Relaxed structures from a DFT study of one K atom on free-standing monolayer h-BN with a four-atom hole (one B and its three neighbours)

They can include metastable forms and reference structures, such as a clean host or a free molecule. Learned potentials proposed many of the starting structures, and made any amorphous part.

A slab (B35KN33, net moment 1 μB), relaxed in r2SCAN+rVV10:
69
Lattice="14.9964 0 0 -7.4982 12.9873 0 0 0 14" pbc="T T F"
B 7.497 0 6.029
B -0.931 2.13 6.038
B 0.928 2.13 6.038
N -1.209 3.593 6.018
N 1.206 3.593 6.018
B -2.455 4.296 6.026
B 2.452 4.296 6.027
B -0.001 4.358 6
N -2.495 5.761 6.012
N -0.001 5.798 5.991
N 2.492 5.761 6.013
B -3.745 6.489 6.023
B -1.253 6.498 5.992
B 1.25 6.498 5.993
B 3.742 6.489 6.024
N -3.762 7.946 6.012
N -1.255 7.945 5.986
N 1.253 7.945 5.987
N 3.76 7.946 6.013
B -5.011 8.689 6.024
B -2.504 8.659 5.993
B -0.001 8.663 5.983
B 2.501 8.659 5.994
B 5.008 8.689 6.025
N -5.013 10.14 6.015
N -2.498 10.101 5.995
N -0.001 10.11 5.989
N 2.496 10.101 5.996
N 5.01 10.14 6.016
B -3.737 10.818 6.005
B -1.251 10.83 5.997
B 1.249 10.83 5.997
B 3.735 10.818 6.006
B -6.154 11.038 6.036
B 6.151 11.038 6.037
N -3.788 12.25 6.023
N 3.785 12.25 6.023
N -1.264 12.272 6.018
N 1.262 12.272 6.018
B -5.14 12.807 6.04
B 5.138 12.807 6.04
B -2.539 12.978 6.03
B 2.537 12.978 6.03
N 2.247 1.293 6.074
N 12.747 1.293 6.073
N 4.919 1.426 6.06
N 7.497 1.443 6.055
N 10.075 1.426 6.06
B 3.597 2.082 6.064
B 6.209 2.149 6.062
B 8.784 2.149 6.062
B 11.397 2.082 6.064
N 3.692 3.548 6.059
N 11.302 3.548 6.059
N 6.231 3.595 6.071
N 8.763 3.595 6.071
B 4.961 4.297 6.06
B 7.497 4.321 6.069
B 10.033 4.297 6.059
N 4.995 5.766 6.051
N 7.497 5.78 6.069
N 9.999 5.766 6.05
B 6.25 6.516 6.058
B 8.743 6.516 6.057
N 6.269 7.997 6.056
N 8.725 7.997 6.055
B 7.497 8.795 6.061
N 7.497 10.358 6.073
K -0.001 0.097 8.017
